Relaxed structures: Fd-3m C(111) on P-3m1 CaCd2P2(0001)

3 cells of C(111) on 1 of CaCd2P2(0001), with [11-2] along [11-20]; the film is strained by −1.9% and −1.9% in the plane and +0.3% along its normal. The learned potential PET-MAD placed the film on the substrate, for up to three pairs of terminations. DFT then relaxed up to 6 Å on each side of the interface, with the rest of the substrate held and the rest of the film rigid, and the same atoms of each slab alone.

The interface (C42Ca4Cd8H3P8), relaxed in r2SCAN+rVV10:
65
Lattice="4.2774 0 0 -2.1387 3.7043 0 0 0 56" pbc="T T F"
Cd 2.136 1.237 7.427
P -0.004 2.471 7.966
Ca 0 0.002 9.75
P 2.139 1.235 11.408
Cd 0 2.469 12.245
Cd 2.139 1.235 14.176
P 0 2.469 15.035
Ca 0 0 16.716
P 2.139 1.235 18.396
Cd 0 2.469 19.255
Cd 2.139 1.235 21.187
P 0 2.469 22.046
Ca 0 0 23.727
P 2.139 1.235 25.407
Cd 0 2.469 26.266
Cd 2.139 1.235 28.198
P 0.004 2.468 29.05
Ca 4.276 0.001 30.704
Cd 0.001 2.469 32.548
P 2.138 1.235 32.643
C 2.141 1.233 34.655
C 0.003 2.467 34.73
C -2.137 3.702 34.794
C -0.707 1.233 35.154
C 1.426 2.47 35.156
C -0.713 3.698 35.151
C 1.429 0.002 36.751
C 3.559 1.229 36.75
C 1.432 2.46 36.751
C 0.712 1.23 37.255
C -1.424 2.467 37.255
C 0.715 3.698 37.255
C 0.714 1.23 38.804
C 2.853 2.465 38.804
C 0.714 3.7 38.804
C 2.14 1.23 39.32
C 0.001 2.465 39.32
C 2.14 3.7 39.32
C 2.14 1.23 40.864
C 0.001 2.465 40.864
C 2.14 3.7 40.864
C 3.566 1.23 41.38
C 1.427 2.465 41.38
C -0.712 3.7 41.38
C 3.566 1.23 42.924
C 1.427 2.465 42.924
C -0.712 3.7 42.924
C 0.714 1.23 43.44
C 2.853 2.465 43.44
C 0.714 3.7 43.44
C 0.714 1.23 44.979
C 2.853 2.465 44.979
C 0.714 3.7 44.979
C 2.14 1.23 45.494
C 0.002 2.465 45.494
C 2.14 3.7 45.494
C 2.141 1.23 47.037
C 0.002 2.465 47.037
C 2.141 3.7 47.037
C 3.566 1.23 47.525
C 1.428 2.465 47.525
C -0.711 3.7 47.525
H -0.71 1.231 48.625
H 1.429 2.466 48.625
H -0.71 3.701 48.625

The strained slab of Fd-3m C(111) alone (C42H3), relaxed in r2SCAN+rVV10:
45
Lattice="4.2774 0 0 -2.1387 3.7043 0 0 0 28" pbc="T T F"
C 2.132 1.221 7.155
C -0.011 2.456 7.153
C 2.129 3.687 7.155
C 3.559 1.22 7.426
C 1.415 2.454 7.423
C -0.722 3.693 7.424
C -0.708 1.229 9.125
C 1.431 2.464 9.126
C -0.708 3.699 9.126
C 0.718 1.23 9.609
C -1.421 2.465 9.61
C 0.719 3.699 9.609
C 0.715 1.232 11.168
C -1.423 2.467 11.168
C 0.715 3.702 11.168
C 2.141 1.232 11.684
C 0.003 2.467 11.684
C -2.136 3.702 11.684
C 2.141 1.232 13.228
C 0.002 2.467 13.228
C -2.136 3.702 13.228
C -0.71 1.232 13.744
C 1.428 2.467 13.744
C -0.71 3.702 13.744
C -0.71 1.232 15.289
C 1.428 2.467 15.289
C -0.71 3.702 15.289
C 0.715 1.232 15.805
C -1.423 2.467 15.805
C 0.715 3.702 15.805
C 0.716 1.232 17.343
C -1.423 2.467 17.343
C 0.716 3.702 17.343
C 2.142 1.232 17.858
C 0.003 2.467 17.858
C -2.136 3.702 17.858
C 2.142 1.232 19.402
C 0.003 2.467 19.402
C -2.135 3.702 19.402
C -0.71 1.232 19.889
C 1.429 2.467 19.889
C -0.71 3.702 19.889
H -0.709 1.233 20.99
H 1.43 2.468 20.99
H -0.709 3.703 20.99
